Relaxed point defects in LiNaNb2Te4 (P-3m1)

Each is one defect in a periodic cell, named by the atoms that it adds and removes. Nearby atoms may have rearranged, and its site needn't be the most stable one. Unless it was free, the lattice is the bulk crystal's, which may come from another functional.

One Nb vacancy (Li7Na7Nb13Te28, charge -1), relaxed in r2SCAN+rVV10:
55
Lattice="7.5744 6.5596 0 -1.8936 9.8394 0 0 0 15.3344" pbc="T T T"
Li 1.814 3.261 0.028
Li 3.894 6.484 0.012
Li 0.027 6.661 0.009
Li 1.856 9.752 0.045
Li 5.785 9.861 0.015
Li -1.878 9.834 0.114
Li 3.696 13.194 0.073
Te 1.91 5.508 1.798
Te 3.874 8.729 1.821
Te 5.666 12.088 1.837
Te -0.01 2.21 1.906
Te 5.699 5.463 1.942
Te 0.022 8.721 1.891
Te 1.792 11.962 1.914
Nb 1.792 3.428 3.628
Nb 0.052 6.485 3.636
Nb 3.739 6.567 3.636
Nb 1.99 9.685 3.629
Nb 5.649 9.949 3.637
Nb 3.721 13.082 3.629
Te 1.79 11.96 5.345
Te -0.014 2.266 5.426
Te 5.65 5.432 5.389
Te 0.041 8.709 5.399
Te 3.873 8.736 5.436
Te 5.659 12.094 5.422
Te 1.904 5.506 5.464
Na -1.888 9.837 7.538
Na 1.882 9.787 7.621
Na 3.704 13.138 7.615
Na 1.864 3.275 7.651
Na 3.847 6.52 7.661
Na 0.009 6.614 7.666
Na 5.742 9.88 7.664
Te 0.005 4.386 9.926
Te 3.785 4.358 9.921
Te 1.919 7.654 9.917
Te 5.699 7.653 9.904
Te 0.001 10.92 9.898
Te 3.787 10.931 9.903
Te 5.674 14.214 9.901
Nb 1.887 3.256 11.686
Nb 3.813 6.549 11.685
Nb 0.002 6.581 11.684
Nb -1.886 9.832 11.677
Nb 1.895 9.844 11.686
Nb 5.675 9.836 11.687
Nb 3.794 13.109 11.685
Te 0.001 4.389 13.447
Te 1.921 7.653 13.449
Te 3.785 4.355 13.451
Te 5.707 7.648 13.464
Te -0.006 10.916 13.469
Te 3.786 10.934 13.475
Te 5.678 14.222 13.466

One Nb vacancy (Li7Na7Nb13Te28, charge -3), relaxed in r2SCAN+rVV10:
55
Lattice="7.5744 6.5596 0 -1.8936 9.8394 0 0 0 15.3344" pbc="T T T"
Li 1.774 3.247 0.089
Li 3.91 6.48 0.09
Li 0.036 6.694 0.063
Li 5.832 9.868 0.118
Li 1.869 9.713 0.151
Li 3.683 13.221 0.155
Li 5.679 16.384 0.242
Te 1.899 5.493 1.737
Te 3.899 8.729 1.841
Te 5.686 12.115 1.822
Te 0.001 2.194 1.925
Te 0.016 8.723 1.926
Te 1.807 11.968 1.879
Te 5.675 5.461 1.975
Nb 1.881 3.463 3.638
Nb 0.104 6.424 3.643
Nb 3.638 6.557 3.641
Nb 2.035 9.751 3.63
Nb 5.665 9.996 3.631
Nb 3.718 13.007 3.63
Te -0.006 2.231 5.384
Te 5.62 5.426 5.375
Te 0.04 8.707 5.378
Te 3.893 8.743 5.419
Te 1.813 11.962 5.379
Te 5.673 12.11 5.435
Te 1.895 5.487 5.523
Na 5.676 16.385 7.441
Na 1.835 3.249 7.606
Na 3.851 6.531 7.614
Na 0.005 6.628 7.626
Na 1.893 9.764 7.557
Na 5.767 9.884 7.59
Na 3.699 13.148 7.567
Te -0.004 4.385 9.914
Te 3.773 4.361 9.907
Te 1.91 7.657 9.906
Te 5.694 7.656 9.889
Te -0.01 10.915 9.88
Te 3.781 10.933 9.885
Te 5.67 14.221 9.888
Nb 1.878 3.251 11.676
Nb -0.005 6.582 11.676
Nb 3.806 6.553 11.675
Nb -1.893 9.837 11.668
Nb 1.887 9.849 11.672
Nb 5.668 9.838 11.675
Nb 3.785 13.114 11.673
Te -0.009 4.386 13.437
Te 3.778 4.359 13.448
Te 1.916 7.665 13.443
Te 5.701 7.65 13.458
Te -0.012 10.914 13.466
Te 3.779 10.937 13.468
Te 5.671 14.229 13.46

One Nb vacancy (Li7Na7Nb13Te28, charge -2, atomic moments summing to 0.8 μB), relaxed in r2SCAN+rVV10:
55
Lattice="7.5744 6.5596 0 -1.8936 9.8394 0 0 0 15.3344" pbc="T T T"
Li 0.027 6.691 0.032
Li 1.781 3.242 0.052
Li 3.903 6.478 0.056
Li 1.879 9.71 0.108
Li 5.82 9.871 0.093
Li 3.685 13.212 0.116
Li -1.892 9.839 0.187
Te 1.89 5.485 1.739
Te 5.676 12.116 1.843
Te 0.007 2.203 1.915
Te 5.684 5.465 1.941
Te 0.009 8.733 1.902
Te 3.887 8.713 1.861
Te 1.819 11.963 1.881
Nb 1.883 3.442 3.641
Nb 0.105 6.484 3.643
Nb 3.669 6.487 3.64
Nb 1.981 9.739 3.631
Nb 5.71 9.975 3.635
Nb 3.692 13.068 3.632
Te 0.002 2.235 5.402
Te 5.634 5.436 5.399
Te 0.028 8.729 5.394
Te 3.886 8.719 5.398
Te 1.826 11.955 5.384
Te 5.663 12.117 5.415
Te 1.89 5.484 5.522
Na 7.571 6.56 7.5
Na 1.841 3.247 7.642
Na 3.845 6.53 7.65
Na 0.003 6.627 7.649
Na 1.899 9.755 7.599
Na 5.749 9.881 7.615
Na 3.711 13.149 7.605
Te -0.005 4.389 9.91
Te 3.773 4.36 9.909
Te 1.91 7.652 9.91
Te 5.695 7.659 9.892
Te -0.004 10.919 9.888
Te 3.783 10.934 9.887
Te 5.671 14.217 9.89
Nb 1.877 3.259 11.674
Nb -0.006 6.579 11.675
Nb 3.808 6.553 11.674
Nb -1.892 9.836 11.669
Nb 1.891 9.846 11.674
Nb 5.67 9.841 11.674
Nb 3.784 13.113 11.674
Te -0.009 4.389 13.437
Te 3.776 4.358 13.444
Te 1.915 7.658 13.438
Te 5.698 7.654 13.455
Te -0.009 10.921 13.459
Te 3.784 10.934 13.466
Te 5.672 14.226 13.455

One Nb vacancy (Li7Na7Nb13Te28, charge -4, atomic moments summing to 0.8 μB), relaxed in r2SCAN+rVV10:
55
Lattice="7.5744 6.5596 0 -1.8936 9.8394 0 0 0 15.3344" pbc="T T T"
Li 1.782 3.246 0.117
Li 3.91 6.474 0.126
Li 0.032 6.694 0.099
Li 1.884 9.696 0.189
Li 5.841 9.884 0.174
Li 3.679 13.221 0.198
Li 5.68 16.388 0.261
Te 1.9 5.489 1.744
Te 3.895 8.726 1.847
Te 5.68 12.119 1.839
Te 0.017 2.175 1.923
Te -0.001 8.741 1.912
Te 1.822 11.959 1.866
Te 5.696 5.477 1.965
Nb 1.908 3.449 3.639
Nb 0.118 6.467 3.643
Nb 3.654 6.54 3.644
Nb 2.011 9.742 3.632
Nb 5.691 9.983 3.636
Nb 3.689 13.035 3.634
Te 0.006 2.206 5.393
Te 5.641 5.441 5.397
Te 0.016 8.734 5.394
Te 3.89 8.737 5.414
Te 1.826 11.95 5.387
Te 5.666 12.116 5.421
Te 1.893 5.485 5.517
Na 7.566 6.553 7.455
Na 1.9 9.755 7.538
Na 3.705 13.148 7.546
Na 1.843 3.249 7.574
Na 3.843 6.532 7.592
Na -0.002 6.629 7.595
Na 5.767 9.884 7.554
Te -0.007 4.382 9.901
Te 3.768 4.361 9.898
Te 1.903 7.655 9.898
Te 5.686 7.657 9.883
Te -0.011 10.918 9.873
Te 3.78 10.932 9.877
Te 5.664 14.215 9.883
Nb 1.875 3.255 11.669
Nb -0.008 6.577 11.668
Nb 3.798 6.552 11.668
Nb 7.57 6.557 11.662
Nb 1.885 9.847 11.663
Nb 5.667 9.84 11.667
Nb 3.777 13.112 11.666
Te -0.013 4.383 13.435
Te 3.775 4.361 13.444
Te 1.907 7.664 13.438
Te 5.692 7.654 13.453
Te -0.013 10.915 13.457
Te 3.776 10.935 13.46
Te 5.665 14.225 13.453

One Te vacancy (Li7Na7Nb14Te27, charge -2), relaxed in r2SCAN+rVV10:
55
Lattice="7.5744 6.5596 0 -1.8936 9.8394 0 0 0 15.3344" pbc="T T T"
Li 3.754 6.544 0.033
Li -0.011 6.618 0.05
Li 7.538 6.739 0.142
Li 1.925 9.825 0.079
Li 5.804 9.751 0.104
Li 3.776 13.102 0.111
Li 1.717 3.224 0.164
Te 1.861 5.475 1.816
Te 5.698 5.513 1.808
Te 3.871 8.739 1.844
Te -0.06 8.815 1.848
Te 5.742 11.962 1.832
Te 1.778 12.047 1.861
Nb 3.81 6.545 3.606
Nb 0.028 6.586 3.616
Nb 7.505 6.649 3.637
Nb 5.927 9.717 3.566
Nb 1.868 9.833 3.601
Nb 3.79 13.13 3.574
Nb 1.75 3.354 3.654
Te 3.864 8.783 5.325
Te 5.693 11.974 5.34
Te 1.867 12.054 5.334
Te 5.702 5.439 5.381
Te 1.914 5.495 5.41
Te -0.02 8.761 5.397
Te 0.051 2.159 5.475
Na 1.919 3.302 7.648
Na -0.028 6.567 7.607
Na 3.818 6.589 7.61
Na 1.922 9.833 7.576
Na 5.703 9.848 7.634
Na 3.806 13.092 7.6
Na 5.677 16.378 7.66
Te 0 4.374 9.917
Te 3.794 4.377 9.927
Te 1.89 7.652 9.942
Te 5.671 7.653 9.924
Te 0.003 10.928 9.913
Te 3.782 10.925 9.923
Te 5.676 14.192 9.92
Nb 1.886 3.273 11.697
Nb -0.02 6.547 11.719
Nb 3.795 6.549 11.72
Nb 7.57 6.554 11.694
Nb 5.688 9.841 11.701
Nb 1.887 9.851 11.712
Nb 3.789 13.112 11.708
Te 0.001 4.346 13.498
Te 3.773 4.355 13.492
Te 1.886 7.66 13.478
Te 5.702 7.663 13.492
Te -0.024 10.943 13.489
Te 3.795 10.932 13.495
Te 5.664 14.226 13.492

One Te vacancy (Li7Na7Nb14Te27, charge -1, atomic moments summing to 0.8 μB), relaxed in r2SCAN+rVV10:
55
Lattice="7.5744 6.5596 0 -1.8936 9.8394 0 0 0 15.3344" pbc="T T T"
Li 3.761 6.541 0.029
Li -0.012 6.618 0.043
Li -0.024 0.161 0.141
Li 1.736 3.239 0.142
Li 1.935 9.826 0.063
Li 5.795 9.776 0.083
Li 3.778 13.107 0.092
Te 1.861 5.474 1.829
Te 5.698 5.504 1.827
Te 3.883 8.741 1.84
Te 5.729 11.968 1.839
Te -0.032 8.811 1.858
Te 1.794 12.039 1.852
Nb 1.783 3.326 3.644
Nb 0.004 6.573 3.615
Nb 3.804 6.562 3.612
Nb 1.913 9.84 3.599
Nb 5.833 9.775 3.618
Nb 3.788 13.122 3.59
Nb 7.527 6.604 3.663
Te 0.029 2.167 5.44
Te 5.679 5.434 5.398
Te 1.905 5.488 5.401
Te 0.013 8.755 5.398
Te 3.834 8.768 5.368
Te 1.877 12.038 5.354
Te 5.683 11.99 5.363
Na 1.912 3.287 7.645
Na -0.004 6.569 7.621
Na 3.794 6.579 7.623
Na -1.89 9.826 7.647
Na 1.914 9.842 7.61
Na 5.693 9.838 7.648
Na 3.783 13.093 7.618
Te 0.004 4.377 9.918
Te 3.789 4.379 9.92
Te 5.677 7.647 9.92
Te 1.895 7.653 9.935
Te 0.005 10.928 9.913
Te 3.779 10.932 9.925
Te 5.68 14.206 9.917
Nb 1.893 3.272 11.69
Nb -0.013 6.553 11.705
Nb 3.793 6.553 11.71
Nb -1.893 9.835 11.689
Nb 1.885 9.845 11.707
Nb 5.681 9.837 11.691
Nb 3.785 13.122 11.697
Te 0.005 4.354 13.479
Te 3.779 4.361 13.48
Te 1.888 7.657 13.472
Te 5.702 7.66 13.479
Te -0.022 10.944 13.482
Te 3.794 10.939 13.476
Te 5.671 14.223 13.479

One interstitial Nb atom (Li7Na7Nb15Te28, charge +1), relaxed in r2SCAN+rVV10:
57
Lattice="7.5744 6.5596 0 -1.8936 9.8394 0 0 0 15.3344" pbc="T T T"
Te 5.557 5.379 1.729
Te 1.921 5.656 1.736
Te 3.965 8.687 1.734
Te 0.033 2.23 1.909
Te -0.027 8.744 1.905
Te 1.946 12.014 1.915
Te 5.722 12.044 1.871
Nb 1.962 3.753 3.657
Nb 7.154 6.408 3.656
Nb 0.064 6.547 3.653
Nb 3.833 6.576 3.655
Nb 2.284 9.594 3.654
Nb 5.673 9.853 3.65
Nb 0.019 10.945 3.674
Nb 3.839 13.164 3.652
Te 0.026 2.241 5.405
Te -0.039 8.74 5.408
Te 1.955 12.012 5.398
Te 5.724 12.044 5.423
Te 5.548 5.372 5.568
Te 1.916 5.668 5.567
Te 3.973 8.69 5.566
Na -0.004 0.019 7.677
Na 1.938 3.307 7.675
Na -0.025 6.611 7.747
Na 1.905 9.825 7.674
Na 3.807 13.068 7.745
Na 3.81 6.576 7.829
Na 5.759 9.888 7.752
Te 0.038 4.393 9.918
Te 3.806 4.371 9.923
Te 1.908 7.674 9.926
Te 5.722 7.67 9.926
Te 0.023 10.943 9.899
Te 3.809 10.932 9.917
Te 5.691 14.228 9.918
Nb 1.914 3.274 11.681
Nb 0.013 6.576 11.684
Nb 3.812 6.568 11.685
Nb -1.856 9.849 11.682
Nb 1.905 9.859 11.681
Nb 5.712 9.858 11.683
Nb 3.806 13.117 11.683
Te 3.801 4.369 13.443
Te 1.907 7.683 13.442
Te 5.726 7.668 13.441
Te 0.036 4.39 13.452
Te 0.023 10.942 13.468
Te 3.81 10.933 13.454
Te 5.692 14.227 13.452
Li 3.811 6.57 15.141
Li -0.027 6.603 15.22
Li 5.754 9.884 15.222
Li 3.809 13.064 15.233
Li 1.956 3.315 15.295
Li 7.567 6.578 15.289
Li 1.902 9.816 15.293

One interstitial Nb atom (Li7Na7Nb15Te28, charge +3), loosely relaxed in r2SCAN+rVV10:
57
Lattice="7.5744 6.5596 0 -1.8936 9.8394 0 0 0 15.3344" pbc="T T T"
Te -0.127 2.868 1.368
Te 0.152 8.55 1.831
Te 3.834 8.718 1.849
Te 1.895 11.993 1.823
Te 1.996 5.498 1.856
Te 5.589 12.143 1.902
Te 5.889 5.624 1.996
Nb 0.662 0.834 2.717
Nb 1.96 3.291 3.605
Nb 1.947 9.762 3.631
Nb 5.698 9.896 3.552
Nb 0.023 6.433 3.68
Nb 3.837 6.553 3.685
Nb 3.71 13.139 3.705
Nb 5.67 15.387 4.312
Te 0.03 1.951 5.189
Te 1.885 5.394 5.443
Te 3.889 8.756 5.391
Te 1.863 11.947 5.425
Te 5.662 11.976 5.438
Te 5.331 5.312 5.743
Te 0.379 8.548 5.669
Na 1.886 3.235 7.668
Na -1.879 9.807 7.682
Na 5.712 9.798 7.704
Na -0.029 6.471 7.785
Na 3.642 6.656 7.784
Na 1.981 9.885 7.798
Na 3.77 13.021 7.786
Te -0.005 4.363 9.91
Te 3.748 4.394 9.892
Te 1.864 7.688 9.915
Te 5.668 7.668 9.898
Te 3.788 10.946 9.92
Te -0.028 10.962 9.906
Te 5.661 14.254 9.885
Nb -0.027 6.594 11.647
Nb 3.771 13.171 11.638
Nb 1.886 3.291 11.684
Nb 3.765 6.585 11.658
Nb 7.55 6.582 11.669
Nb 5.664 9.849 11.67
Nb 1.857 9.867 11.665
Te -0.024 4.425 13.384
Te 3.804 4.426 13.415
Te 1.865 7.683 13.419
Te 5.645 7.676 13.424
Te -0.024 10.946 13.448
Te 3.738 11.006 13.386
Te 5.662 14.227 13.422
Li 5.428 9.928 15.032
Li 2.069 3.323 15.121
Li 7.51 6.579 15.11
Li -0.022 6.509 15.18
Li 3.77 6.603 15.206
Li 1.939 9.865 15.185
Li 3.776 13.206 15.264

One interstitial Nb atom (Li7Na7Nb15Te28, charge -1), relaxed in r2SCAN+rVV10:
57
Lattice="7.5744 6.5596 0 -1.8936 9.8394 0 0 0 15.3344" pbc="T T T"
Li 1.904 3.296 0.025
Li 7.495 6.564 0.053
Te 3.882 8.697 1.58
Te 5.51 5.358 1.749
Te 1.931 5.65 1.689
Te -0.01 2.236 1.935
Te -0.048 8.744 1.89
Te 1.919 11.968 1.868
Te 5.749 12.007 1.907
Nb 2.099 3.763 3.636
Nb 7.139 6.397 3.64
Nb 0.177 6.569 3.635
Nb 3.788 6.709 3.639
Nb 2.309 9.528 3.641
Nb 5.441 9.729 3.637
Nb 3.779 13.098 3.635
Nb 0.017 10.943 3.665
Te -0.021 2.236 5.351
Te -0.058 8.73 5.392
Te 1.927 11.978 5.416
Te 5.743 12.011 5.378
Te 5.504 5.348 5.517
Te 1.924 5.655 5.572
Te 3.894 8.701 5.687
Na 1.904 3.275 7.602
Na 7.524 6.582 7.58
Na -0.052 6.601 7.678
Na 1.847 9.821 7.663
Na 5.76 9.897 7.701
Na 3.817 13.024 7.655
Na 3.803 6.54 7.8
Te 0.013 4.381 9.896
Te 3.781 4.352 9.9
Te 1.882 7.658 9.91
Te 5.69 7.655 9.908
Te -0.018 10.932 9.882
Te 3.784 10.922 9.899
Te 5.663 14.222 9.885
Nb 1.887 3.265 11.664
Nb 3.784 6.547 11.674
Nb -0.022 6.569 11.66
Nb -1.89 9.834 11.665
Nb 5.688 9.845 11.665
Nb 1.875 9.851 11.665
Nb 3.785 13.111 11.661
Te 3.781 4.341 13.435
Te 0.009 4.385 13.434
Te 1.869 7.666 13.423
Te 5.7 7.657 13.431
Te -0.016 10.933 13.45
Te 3.788 10.935 13.435
Te 5.665 14.218 13.444
Li 3.796 6.532 15.142
Li -0.069 6.602 15.302
Li 1.859 9.809 15.295
Li 5.766 9.918 15.28
Li 3.835 13.029 15.333

One interstitial Nb atom (Li7Na7Nb15Te28, charge -3), loosely relaxed in r2SCAN+rVV10:
57
Lattice="7.5744 6.5596 0 -1.8936 9.8394 0 0 0 15.3344" pbc="T T T"
Li 1.971 3.224 0.026
Li 5.719 9.994 0.039
Li 3.845 12.936 0.035
Li -0.153 6.526 0.06
Li 0.069 0.174 0.181
Te 5.554 5.444 1.496
Te 1.958 5.562 1.592
Te 3.799 8.656 1.571
Te -0.056 8.673 1.845
Te 0.02 2.386 1.879
Te 1.925 11.845 1.885
Te 5.631 12.038 2.023
Nb 2.241 3.744 3.621
Nb 0.337 6.509 3.615
Nb 3.863 6.652 3.627
Nb 6.749 6.728 3.603
Nb 2.126 9.331 3.627
Nb 5.416 9.489 3.621
Nb -0.167 10.868 3.639
Nb 3.477 13.522 3.611
Te 5.63 12.035 5.231
Te 0.005 2.347 5.385
Te -0.068 8.664 5.393
Te 1.924 11.861 5.358
Te 1.944 5.568 5.636
Te 5.558 5.446 5.7
Te 3.807 8.666 5.665
Na 0.018 0.088 7.564
Na 1.969 3.23 7.585
Na -0.13 6.53 7.586
Na 1.797 9.768 7.635
Na 5.719 9.939 7.604
Na 3.799 12.972 7.596
Na 3.76 6.547 7.827
Te 0.003 4.35 9.844
Te 5.648 14.189 9.839
Te 3.779 4.32 9.874
Te 1.843 7.623 9.894
Te 5.674 7.644 9.891
Te -0.027 10.912 9.889
Te 3.77 10.889 9.866
Nb -0.058 6.505 11.634
Nb 5.7 9.847 11.64
Nb 3.79 13.088 11.636
Nb 5.653 16.351 11.648
Nb 1.871 3.269 11.651
Nb 3.763 6.51 11.658
Nb 1.868 9.808 11.651
Te 3.787 4.303 13.424
Te -0.007 4.363 13.441
Te 1.827 7.623 13.398
Te 5.684 7.658 13.405
Te -0.035 10.907 13.413
Te 3.784 10.9 13.417
Te 5.653 14.177 13.437
Li 3.76 6.563 15.096
Li 1.79 9.743 15.288

One interstitial Nb atom (Li7Na7Nb15Te28, charge -2, atomic moments summing to 0.8 μB), loosely relaxed in r2SCAN+rVV10:
57
Lattice="7.5744 6.5596 0 -1.8936 9.8394 0 0 0 15.3344" pbc="T T T"
Li 1.973 3.225 0.015
Li -0.151 6.538 0.039
Li 5.723 9.979 0.022
Li 3.839 12.952 0.019
Li 0.023 0.149 0.12
Te 5.539 5.434 1.553
Te 1.952 5.576 1.608
Te 3.81 8.647 1.579
Te 0.019 2.357 1.893
Te -0.08 8.692 1.852
Te 1.928 11.871 1.886
Te 5.653 12.03 2.011
Nb 2.203 3.748 3.624
Nb 0.315 6.531 3.619
Nb 3.813 6.621 3.627
Nb 6.818 6.674 3.616
Nb 2.137 9.336 3.623
Nb 5.414 9.529 3.622
Nb -0.114 10.885 3.645
Nb 3.559 13.444 3.616
Te 5.648 12.032 5.249
Te 0.009 2.345 5.365
Te -0.081 8.683 5.394
Te 1.933 11.882 5.362
Te 1.939 5.583 5.624
Te 5.536 5.428 5.664
Te 3.816 8.655 5.651
Na -0.001 0.075 7.565
Na 1.965 3.234 7.589
Na -0.114 6.557 7.61
Na 1.802 9.778 7.631
Na 5.719 9.917 7.616
Na 3.792 12.983 7.609
Na 3.761 6.548 7.826
Te 3.772 4.328 9.887
Te -0.002 4.352 9.86
Te 1.85 7.629 9.893
Te 5.681 7.639 9.889
Te -0.028 10.909 9.877
Te 3.769 10.89 9.87
Te 5.641 14.195 9.855
Nb 1.87 3.252 11.648
Nb -0.05 6.531 11.636
Nb 1.866 9.814 11.649
Nb 5.68 9.828 11.64
Nb 3.773 13.078 11.641
Nb 5.664 16.36 11.649
Nb 3.767 6.531 11.659
Te 3.776 4.312 13.414
Te -0.013 4.364 13.425
Te 1.832 7.631 13.403
Te 5.691 7.652 13.413
Te -0.029 10.908 13.422
Te 3.779 10.897 13.419
Te 5.648 14.181 13.43
Li 3.758 6.551 15.085
Li 1.787 9.754 15.295

One interstitial Te atom (Li7Na7Nb14Te29, charge +2), loosely relaxed in r2SCAN+rVV10:
57
Lattice="7.5744 6.5596 0 -1.8936 9.8394 0 0 0 15.3344" pbc="T T T"
Te 1.959 5.469 1.72
Te 3.808 8.746 1.713
Te 1.931 12.055 1.682
Te 5.665 12.095 1.656
Te 0.024 2.147 1.852
Te 5.807 5.549 1.94
Te 0.013 8.785 1.866
Nb 5.612 9.984 3.444
Nb 2.001 3.299 3.492
Nb 0.006 6.43 3.467
Nb 3.781 6.611 3.537
Nb 2.021 9.931 3.494
Nb 3.78 13.073 3.517
Nb -1.721 9.929 3.841
Te -0.055 2.587 5.185
Te 0.399 8.489 5.17
Te 1.941 5.435 5.29
Te 5.608 5.417 5.283
Te 3.877 8.811 5.303
Te 1.904 12.028 5.338
Te 5.667 12.082 5.319
Te -1.143 10.212 6.937
Na 3.438 6.73 7.601
Na 3.752 12.765 7.63
Na 1.905 3.241 7.686
Na -0.089 6.632 7.685
Na 5.784 9.746 7.71
Na 1.865 9.862 7.712
Na 6.093 5.716 8.169
Te 3.802 4.384 9.913
Te 0.027 4.382 9.953
Te 1.874 7.669 9.974
Te 5.652 7.749 10.028
Te 0.011 10.935 10.027
Te 3.795 10.917 9.97
Te 5.743 14.141 10.024
Nb 1.916 3.302 11.736
Nb 3.774 6.566 11.73
Nb -1.887 9.827 11.731
Nb 3.785 13.11 11.733
Nb 0.035 6.534 11.766
Nb 1.902 9.848 11.752
Nb 5.701 9.891 11.761
Te 0.032 4.367 13.524
Te 3.806 4.394 13.485
Te 1.912 7.665 13.508
Te 5.686 7.666 13.478
Te 0.002 10.947 13.489
Te 3.789 10.954 13.507
Te 5.687 14.219 13.493
Li 0.01 0.011 15.248
Li 1.882 3.244 15.275
Li 0.031 6.619 15.268
Li 3.861 6.557 15.26
Li 1.863 9.838 15.264
Li 5.717 9.83 15.269
Li 3.797 13.23 15.262

One interstitial Te atom (Li7Na7Nb14Te29, charge -2, atomic moments summing to 1.5 μB), loosely relaxed in r2SCAN+rVV10:
57
Lattice="7.5744 6.5596 0 -1.8936 9.8394 0 0 0 15.3344" pbc="T T T"
Li 5.591 9.816 -0.001
Li 3.871 6.523 0.055
Li 0.087 6.682 0.054
Li 1.71 3.232 0.427
Te 2.319 12.09 0.939
Te 1.909 5.625 1.833
Te 3.554 8.795 1.808
Te -0.342 1.962 1.874
Te 0.015 8.942 1.871
Te 5.624 5.289 1.98
Te 5.865 11.925 1.973
Te 2.787 2.537 3.451
Nb 0.408 4.044 3.63
Nb 3.678 12.722 3.625
Nb 3.784 6.733 3.669
Nb 0.113 6.861 3.678
Nb 5.32 9.616 3.704
Nb 5.618 16.22 3.729
Nb 1.889 9.774 3.919
Te 5.864 11.92 5.32
Te 5.578 5.213 5.357
Te 1.917 5.544 5.449
Te -0.197 2.019 5.475
Te -0.083 8.788 5.634
Te 3.694 8.615 5.672
Te 2.281 11.791 5.999
Na 1.877 3.226 7.479
Na 3.846 6.404 7.678
Na 0.072 6.511 7.665
Na 7.496 6.538 7.677
Na 5.655 9.864 7.651
Na 4.051 13.162 7.783
Na 1.88 9.668 7.863
Te 0.086 4.337 9.866
Te 3.871 4.343 9.869
Te 1.962 7.607 9.904
Te 5.741 7.649 9.858
Te 0.064 10.949 9.887
Te 3.888 10.924 9.918
Te 5.798 14.224 9.915
Nb 3.874 6.548 11.62
Nb -1.83 9.876 11.642
Nb 1.974 3.289 11.654
Nb 0.096 6.493 11.658
Nb 1.969 9.832 11.659
Nb 5.786 9.813 11.652
Nb 3.878 13.126 11.661
Te 3.86 4.423 13.398
Te 1.981 7.621 13.405
Te 5.729 7.631 13.431
Te 3.905 10.925 13.407
Te 0.05 10.956 13.421
Te 5.832 14.246 13.383
Te 0.09 4.336 13.468
Li 4.084 13.482 15.109
Li 1.838 9.714 15.177
Li 5.665 16.369 15.318

One interstitial Te atom (Li7Na7Nb14Te29, charge -1, atomic moments summing to 0.7 μB), relaxed in r2SCAN+rVV10:
57
Lattice="7.5744 6.5596 0 -1.8936 9.8394 0 0 0 15.3344" pbc="T T T"
Li 3.846 6.527 -0.001
Li 0.079 6.66 0.001
Li 1.74 3.204 0.352
Te 2.378 12.099 1.003
Te 1.891 5.604 1.817
Te 3.561 8.756 1.825
Te -0.324 1.961 1.88
Te 0.014 8.928 1.856
Te 5.616 5.323 1.963
Te 5.854 11.921 1.98
Te 2.783 2.513 3.455
Nb 0.398 4.047 3.636
Nb 3.684 12.788 3.64
Nb 3.765 6.656 3.668
Nb 0.112 6.862 3.677
Nb 5.327 9.607 3.7
Nb 5.623 16.198 3.714
Nb 1.876 9.762 3.898
Te 5.853 11.915 5.319
Te 5.584 5.258 5.38
Te -0.203 2.003 5.47
Te 1.915 5.526 5.46
Te 3.686 8.595 5.64
Te -0.074 8.785 5.636
Te 2.313 11.796 5.982
Na 1.892 3.211 7.513
Na 3.834 6.426 7.713
Na 0.068 6.511 7.684
Na 7.521 6.546 7.718
Na 5.642 9.854 7.662
Na 4.042 13.169 7.82
Na 1.904 9.687 7.874
Te 0.077 4.338 9.868
Te 3.86 4.348 9.879
Te 1.959 7.615 9.91
Te 5.74 7.659 9.871
Te 3.888 10.929 9.928
Te 0.065 10.954 9.892
Te 5.802 14.227 9.925
Nb 3.872 6.553 11.628
Nb -1.829 9.882 11.649
Nb 1.962 3.29 11.658
Nb 0.099 6.495 11.663
Nb 1.966 9.837 11.663
Nb 5.782 9.822 11.663
Nb 3.87 13.134 11.667
Te 3.843 4.423 13.401
Te 1.98 7.629 13.408
Te 5.728 7.638 13.436
Te 3.898 10.931 13.411
Te 0.057 10.964 13.427
Te 5.834 14.252 13.38
Te 0.085 4.34 13.473
Li 4.056 13.49 15.046
Li 1.852 9.724 15.169
Li 5.602 9.811 15.311
Li 5.677 16.382 15.272

One interstitial Te atom (Li7Na7Nb14Te29, charge -3, atomic moments summing to 0.8 μB), relaxed in r2SCAN+rVV10:
57
Lattice="7.5744 6.5596 0 -1.8936 9.8394 0 0 0 15.3344" pbc="T T T"
Li 5.555 9.827 0.023
Li 3.869 6.53 0.064
Li 0.075 6.702 0.068
Li 1.761 3.163 0.561
Te 2.375 12.08 0.966
Te 1.894 5.63 1.797
Te 7.181 8.524 1.839
Te 3.539 8.792 1.821
Te 0.004 8.961 1.864
Te 5.623 5.292 1.965
Te 5.845 11.941 1.979
Te 2.723 2.548 3.526
Nb 0.449 4.008 3.621
Nb 3.656 12.764 3.624
Nb 3.777 6.706 3.661
Nb 0.119 6.856 3.663
Nb 5.32 9.628 3.696
Nb 5.596 16.234 3.723
Nb 1.868 9.803 3.909
Te 5.859 11.938 5.299
Te 5.574 5.226 5.367
Te -0.247 2.01 5.497
Te 1.911 5.562 5.462
Te 3.676 8.613 5.64
Te -0.087 8.793 5.613
Te 2.356 11.788 6.042
Na 1.89 3.194 7.405
Na 0.069 6.509 7.645
Na 5.608 9.887 7.615
Na 3.845 6.42 7.667
Na 7.502 6.541 7.67
Na 1.868 9.657 7.849
Na 4.074 13.195 7.794
Te 0.097 4.327 9.842
Te 3.874 4.341 9.862
Te 1.963 7.604 9.905
Te 5.741 7.65 9.853
Te 0.065 10.949 9.887
Te 3.898 10.917 9.914
Te 5.811 14.225 9.918
Nb 3.878 6.54 11.621
Nb 5.809 9.815 11.644
Nb -1.831 9.879 11.643
Nb 1.974 3.293 11.653
Nb 0.1 6.469 11.656
Nb 1.977 9.831 11.655
Nb 3.883 13.119 11.658
Te 3.869 4.409 13.412
Te 1.98 7.617 13.404
Te 5.727 7.634 13.429
Te 3.919 10.912 13.396
Te 0.058 10.961 13.423
Te 5.839 14.243 13.376
Te 0.101 4.325 13.484
Li 4.135 13.441 15.123
Li 1.845 9.729 15.19
Li 5.659 16.371 15.318
